Relaxed structures from a DFT study of a single Cu adatom on one layer of pseudomorphic Mo on Ru(0001)

They can include metastable forms and reference structures, such as a clean host or a free molecule. Learned potentials proposed many of the starting structures, and made any amorphous part.

A clean slab (Mo16Ru48), relaxed in r2SCAN+rVV10 with the first 32 atoms held:
64
Lattice="10.7864 0 0 5.3932 9.3413 0 0 0 21.9" pbc="T T F"
Ru 0 0 2
Ru 2.697 0 2
Ru 5.393 0 2
Ru 8.09 0 2
Ru 1.348 2.335 2
Ru 4.045 2.335 2
Ru 6.742 2.335 2
Ru 9.438 2.335 2
Ru 2.697 4.671 2
Ru 5.393 4.671 2
Ru 8.09 4.671 2
Ru 10.786 4.671 2
Ru 4.045 7.006 2
Ru 6.742 7.006 2
Ru 9.438 7.006 2
Ru 12.135 7.006 2
Ru 2.697 1.557 4.127
Ru 5.393 1.557 4.127
Ru 8.09 1.557 4.127
Ru 10.786 1.557 4.127
Ru 4.045 3.892 4.127
Ru 6.742 3.892 4.127
Ru 9.438 3.892 4.127
Ru 12.135 3.892 4.127
Ru 5.393 6.228 4.127
Ru 8.09 6.228 4.127
Ru 10.786 6.228 4.127
Ru 13.483 6.228 4.127
Ru 6.742 8.563 4.127
Ru 9.438 8.563 4.127
Ru 12.135 8.563 4.127
Ru 14.831 8.563 4.127
Ru 0 0 6.291
Ru 2.697 0 6.291
Ru 5.393 0 6.291
Ru 8.09 0 6.291
Ru 1.348 2.335 6.291
Ru 4.045 2.335 6.291
Ru 6.742 2.335 6.291
Ru 9.438 2.335 6.291
Ru 2.697 4.671 6.291
Ru 5.393 4.671 6.291
Ru 8.09 4.671 6.291
Ru 10.786 4.671 6.291
Ru 4.045 7.006 6.291
Ru 6.742 7.006 6.291
Ru 9.438 7.006 6.291
Ru 12.135 7.006 6.291
Mo 2.697 1.557 8.459
Mo 5.393 1.557 8.459
Mo 8.09 1.557 8.459
Mo 10.786 1.557 8.459
Mo 4.045 3.892 8.459
Mo 6.742 3.892 8.459
Mo 9.438 3.892 8.459
Mo 12.135 3.892 8.459
Mo 5.393 6.228 8.459
Mo 8.09 6.228 8.459
Mo 10.786 6.228 8.459
Mo 13.483 6.228 8.459
Mo 6.742 8.563 8.459
Mo 9.438 8.563 8.459
Mo 12.135 8.563 8.459
Mo 14.831 8.563 8.459

A clean slab (Mo16Ru48), relaxed in PBEsol with the first 32 atoms held:
64
Lattice="10.7644 0 0 5.3822 9.3222 0 0 0 21.8553" pbc="T T F"
Ru 0 0 1.996
Ru 2.691 0 1.996
Ru 5.382 0 1.996
Ru 8.073 0 1.996
Ru 1.345 2.33 1.996
Ru 4.037 2.33 1.996
Ru 6.728 2.33 1.996
Ru 9.419 2.33 1.996
Ru 2.691 4.661 1.996
Ru 5.382 4.661 1.996
Ru 8.073 4.661 1.996
Ru 10.764 4.661 1.996
Ru 4.037 6.992 1.996
Ru 6.728 6.992 1.996
Ru 9.419 6.992 1.996
Ru 12.11 6.992 1.996
Ru 2.691 1.554 4.118
Ru 5.382 1.554 4.118
Ru 8.073 1.554 4.118
Ru 10.764 1.554 4.118
Ru 4.037 3.884 4.118
Ru 6.728 3.884 4.118
Ru 9.419 3.884 4.118
Ru 12.11 3.884 4.118
Ru 5.382 6.215 4.118
Ru 8.073 6.215 4.118
Ru 10.764 6.215 4.118
Ru 13.456 6.215 4.118
Ru 6.728 8.545 4.118
Ru 9.419 8.545 4.118
Ru 12.11 8.545 4.118
Ru 14.801 8.545 4.118
Ru 0 0 6.274
Ru 2.691 0 6.274
Ru 5.382 0 6.274
Ru 8.073 0 6.274
Ru 1.345 2.33 6.274
Ru 4.037 2.33 6.274
Ru 6.728 2.33 6.274
Ru 9.419 2.33 6.274
Ru 2.691 4.661 6.274
Ru 5.382 4.661 6.274
Ru 8.073 4.661 6.274
Ru 10.764 4.661 6.274
Ru 4.037 6.992 6.274
Ru 6.728 6.992 6.274
Ru 9.419 6.992 6.274
Ru 12.11 6.992 6.274
Mo 2.691 1.554 8.435
Mo 5.382 1.554 8.435
Mo 8.073 1.554 8.435
Mo 10.764 1.554 8.435
Mo 4.037 3.884 8.435
Mo 6.728 3.884 8.435
Mo 9.419 3.884 8.435
Mo 12.11 3.884 8.435
Mo 5.382 6.215 8.435
Mo 8.073 6.215 8.435
Mo 10.764 6.215 8.435
Mo 13.456 6.215 8.435
Mo 6.728 8.545 8.435
Mo 9.419 8.545 8.435
Mo 12.11 8.545 8.435
Mo 14.801 8.545 8.435

A clean slab (Mo16Ru48), relaxed in RPBE with the first 32 atoms held:
64
Lattice="10.9376 0 0 5.4688 9.4723 0 0 0 22.207" pbc="T T F"
Ru 0 0 2.028
Ru 2.734 0 2.028
Ru 5.469 0 2.028
Ru 8.203 0 2.028
Ru 1.367 2.368 2.028
Ru 4.102 2.368 2.028
Ru 6.836 2.368 2.028
Ru 9.57 2.368 2.028
Ru 2.734 4.736 2.028
Ru 5.469 4.736 2.028
Ru 8.203 4.736 2.028
Ru 10.938 4.736 2.028
Ru 4.102 7.104 2.028
Ru 6.836 7.104 2.028
Ru 9.57 7.104 2.028
Ru 12.305 7.104 2.028
Ru 2.734 1.579 4.184
Ru 5.469 1.579 4.184
Ru 8.203 1.579 4.184
Ru 10.938 1.579 4.184
Ru 4.102 3.947 4.184
Ru 6.836 3.947 4.184
Ru 9.57 3.947 4.184
Ru 12.305 3.947 4.184
Ru 5.469 6.315 4.184
Ru 8.203 6.315 4.184
Ru 10.938 6.315 4.184
Ru 13.672 6.315 4.184
Ru 6.836 8.683 4.184
Ru 9.57 8.683 4.184
Ru 12.305 8.683 4.184
Ru 15.039 8.683 4.184
Ru 0 0 6.384
Ru 2.734 0 6.384
Ru 5.469 0 6.384
Ru 8.203 0 6.384
Ru 1.367 2.368 6.384
Ru 4.102 2.368 6.384
Ru 6.836 2.368 6.384
Ru 9.57 2.368 6.384
Ru 2.734 4.736 6.384
Ru 5.469 4.736 6.384
Ru 8.203 4.736 6.384
Ru 10.938 4.736 6.384
Ru 4.102 7.104 6.384
Ru 6.836 7.104 6.384
Ru 9.57 7.104 6.384
Ru 12.305 7.104 6.384
Mo 2.734 1.579 8.562
Mo 5.469 1.579 8.562
Mo 8.203 1.579 8.562
Mo 10.938 1.579 8.562
Mo 4.102 3.947 8.562
Mo 6.836 3.947 8.562
Mo 9.57 3.947 8.562
Mo 12.305 3.947 8.562
Mo 5.469 6.315 8.562
Mo 8.203 6.315 8.562
Mo 10.938 6.315 8.562
Mo 13.672 6.315 8.562
Mo 6.836 8.683 8.562
Mo 9.57 8.683 8.562
Mo 12.305 8.683 8.562
Mo 15.039 8.683 8.562
